Relaxed structures: Fm-3m CaS(100) on P-3m1 SrMg2Sb2(0001)

6 cells of CaS(100) on 5 of SrMg2Sb2(0001), with [01-1] along [1-100]; the film is strained by +1.6% and −2.3% in the plane and +0.4% along its normal. The learned potential PET-MAD placed the film on the substrate, for up to three pairs of terminations. DFT then relaxed up to 6 Å on each side of the interface, with the rest of the substrate held and the rest of the film rigid, and the same atoms of each slab alone.

The interface (42 Ca, 30 Mg, 42 S, 30 Sb and 15 Sr atoms), relaxed in r2SCAN+rVV10:
159
Lattice="0 8.1642 0 -11.784 -4.0821 0 0 0 53.76" pbc="T T F"
Mg -9.431 -2.717 6.533
Mg -7.074 1.365 6.533
Mg -2.361 1.365 6.533
Mg -4.717 5.447 6.533
Mg -0.004 5.447 6.533
Sb -7.072 -1.358 7.088
Sb -9.429 2.724 7.088
Sb -4.715 2.724 7.088
Sb -0.002 2.724 7.088
Sb -2.359 6.806 7.088
Sr -11.782 -4.08 9.195
Sr -9.425 0.002 9.195
Sr -4.711 0.002 9.195
Sr -7.068 4.084 9.195
Sr -2.354 4.084 9.195
Sb -9.427 -2.721 11.186
Sb -7.07 1.361 11.186
Sb -2.357 1.361 11.186
Sb -4.714 5.443 11.186
Sb 0 5.443 11.186
Mg -7.07 -1.361 12.082
Mg -9.427 2.721 12.082
Mg -4.714 2.721 12.082
Mg 0 2.721 12.082
Mg -2.357 6.804 12.082
Mg -9.427 -2.721 14.086
Mg -7.07 1.361 14.086
Mg -2.357 1.361 14.086
Mg -4.714 5.443 14.086
Mg 0 5.443 14.086
Sb -7.07 -1.361 14.983
Sb -9.427 2.721 14.983
Sb -4.714 2.721 14.983
Sb 0 2.721 14.983
Sb -2.357 6.804 14.983
Sr -9.427 0 16.996
Sr -4.714 0 16.996
Sr 0 0 16.996
Sr -7.07 4.082 16.996
Sr -2.357 4.082 16.996
Sb -9.427 -2.721 19.01
Sb -7.07 1.361 19.01
Sb -2.357 1.361 19.01
Sb -4.714 5.443 19.01
Sb 0 5.443 19.01
Mg -7.07 -1.361 19.907
Mg -9.427 2.721 19.907
Mg -4.714 2.721 19.907
Mg 0 2.721 19.907
Mg -2.357 6.804 19.907
Mg -9.427 -2.721 21.91
Mg -7.07 1.361 21.91
Mg -2.357 1.361 21.91
Mg -4.714 5.443 21.91
Mg 0 5.443 21.91
Sb -7.07 -1.361 22.807
Sb -9.427 2.721 22.807
Sb -4.714 2.721 22.807
Sb 0 2.721 22.807
Sb -2.357 6.804 22.807
Sr -9.449 0.027 24.83
Sr -4.703 -0.003 24.757
Sr -7.082 4.079 24.757
Sr -2.336 4.108 24.83
Sr 0 8.134 24.807
Sb -9.509 -2.723 26.818
Sb -6.89 1.362 26.822
Sb -2.277 1.359 26.819
Sb -4.894 5.444 26.823
Sb 0 5.511 27.029
Mg -7.28 -1.282 27.617
Mg -9.137 2.815 27.618
Mg -4.506 2.8 27.617
Mg -2.643 6.896 27.615
Mg -0.001 2.786 27.661
S -7.807 -1.104 30.14
S -3.808 -1.086 30.112
Ca -5.963 0.958 30.102
S -7.982 2.996 30.112
S -3.983 2.978 30.141
Ca -5.826 5.041 30.102
Ca -9.829 -3.115 30.174
Ca -9.924 0.952 30.202
Ca -1.962 0.967 30.174
S -0.003 2.955 30.215
Ca -1.868 5.034 30.203
S -0.004 7.146 30.336
S -9.805 -3.102 33.028
Ca -7.843 -1.09 32.998
Ca -3.912 -1.08 32.971
S -9.822 0.936 33.005
S -5.903 0.957 32.964
S -1.986 0.98 33.028
Ca -7.878 3.002 32.971
Ca -3.948 2.992 32.998
Ca -0.003 2.98 33.042
S -5.888 5.038 32.964
S -1.969 5.018 33.006
Ca -0.004 7.099 33.037
Ca -9.823 -3.124 35.841
S -7.859 -1.083 35.841
S -3.931 -1.083 35.841
Ca -9.823 0.958 35.841
Ca -5.895 0.958 35.841
Ca -1.967 0.958 35.841
S -7.859 2.999 35.841
S -3.931 2.999 35.841
S -0.003 2.999 35.841
Ca -5.895 5.04 35.841
Ca -1.967 5.04 35.841
S -0.003 7.081 35.841
S -9.823 -3.124 38.693
Ca -7.859 -1.083 38.693
Ca -3.931 -1.083 38.693
S -9.823 0.958 38.693
S -5.895 0.958 38.693
S -1.967 0.958 38.693
Ca -7.859 2.999 38.693
Ca -3.931 2.999 38.693
Ca -0.003 2.999 38.693
S -5.895 5.04 38.693
S -1.967 5.04 38.693
Ca -0.003 7.081 38.693
Ca -9.823 -3.124 41.545
S -7.859 -1.083 41.545
S -3.931 -1.083 41.545
Ca -9.823 0.958 41.545
Ca -5.895 0.958 41.545
Ca -1.967 0.958 41.545
S -7.859 2.999 41.545
S -3.931 2.999 41.545
S -0.003 2.999 41.545
Ca -5.895 5.04 41.545
Ca -1.967 5.04 41.545
S -0.003 7.081 41.545
S -9.823 -3.125 44.369
Ca -7.858 -1.084 44.405
Ca -3.93 -1.084 44.405
S -9.823 0.957 44.369
S -5.895 0.957 44.369
S -1.967 0.957 44.369
Ca -7.858 2.998 44.405
Ca -3.93 2.998 44.405
Ca -0.002 2.998 44.405
S -5.895 5.039 44.369
S -1.967 5.039 44.369
Ca -0.002 7.08 44.405
Ca -9.82 -3.127 47.165
S -7.856 -1.085 47.247
S -3.928 -1.085 47.247
Ca -9.82 0.955 47.165
Ca -5.892 0.955 47.165
Ca -1.964 0.955 47.165
S -7.856 2.997 47.247
S -3.928 2.997 47.247
S 0 2.997 47.247
Ca -5.892 5.037 47.165
Ca -1.964 5.037 47.165
S 0 7.079 47.247

The strained slab of Fm-3m CaS(100) alone (42 Ca and 42 S atoms), relaxed in r2SCAN+rVV10:
84
Lattice="0 8.1642 0 -11.784 -4.0821 0 0 0 30.24" pbc="T T F"
S -7.858 -1.082 6.564
S -3.93 -1.082 6.564
S -7.858 3 6.564
S -3.93 3 6.564
S -0.002 3 6.564
S -0.002 7.082 6.564
Ca -9.822 -3.124 6.658
Ca -9.822 0.958 6.658
Ca -5.894 0.959 6.658
Ca -1.966 0.958 6.658
Ca -5.894 5.041 6.658
Ca -1.966 5.04 6.658
S -9.823 -3.123 9.438
Ca -7.859 -1.082 9.416
Ca -3.931 -1.082 9.416
S -9.823 0.959 9.438
S -5.895 0.96 9.438
S -1.967 0.959 9.438
Ca -7.859 3 9.416
Ca -3.931 3 9.416
Ca -0.003 3 9.416
S -5.895 5.042 9.438
S -1.967 5.042 9.438
Ca -0.003 7.083 9.416
Ca -9.824 -3.122 12.269
S -7.86 -1.08 12.269
S -3.932 -1.081 12.269
Ca -9.824 0.961 12.269
Ca -5.896 0.96 12.269
Ca -1.968 0.961 12.269
S -7.86 3.002 12.269
S -3.932 3.002 12.269
S -0.004 3.002 12.269
Ca -5.896 5.043 12.269
Ca -1.968 5.043 12.269
S -0.004 7.084 12.269
S -9.824 -3.122 15.121
Ca -7.86 -1.08 15.121
Ca -3.932 -1.081 15.121
S -9.824 0.961 15.121
S -5.896 0.96 15.121
S -1.968 0.961 15.121
Ca -7.86 3.002 15.121
Ca -3.932 3.002 15.121
Ca -0.004 3.002 15.121
S -5.896 5.043 15.121
S -1.968 5.043 15.121
Ca -0.004 7.084 15.121
Ca -9.824 -3.122 17.973
S -7.86 -1.08 17.973
S -3.932 -1.081 17.973
Ca -9.824 0.961 17.973
Ca -5.896 0.96 17.973
Ca -1.968 0.961 17.973
S -7.86 3.002 17.973
S -3.932 3.002 17.973
S -0.004 3.002 17.973
Ca -5.896 5.043 17.973
Ca -1.968 5.043 17.973
S -0.004 7.084 17.973
S -9.823 -3.122 20.797
Ca -7.858 -1.081 20.832
Ca -3.93 -1.082 20.832
S -9.823 0.96 20.797
S -5.895 0.96 20.797
S -1.967 0.96 20.797
Ca -7.858 3.001 20.832
Ca -3.93 3 20.832
Ca -0.002 3.001 20.832
S -5.895 5.042 20.797
S -1.967 5.042 20.797
Ca -0.002 7.083 20.832
Ca -9.82 -3.124 23.593
Ca -9.82 0.958 23.593
Ca -5.892 0.958 23.593
Ca -1.964 0.958 23.593
Ca -5.892 5.04 23.593
Ca -1.964 5.04 23.593
S -7.857 -1.083 23.675
S -3.929 -1.083 23.675
S -7.857 3 23.675
S -3.929 3 23.675
S -0.001 3 23.675
S -0.001 7.082 23.675
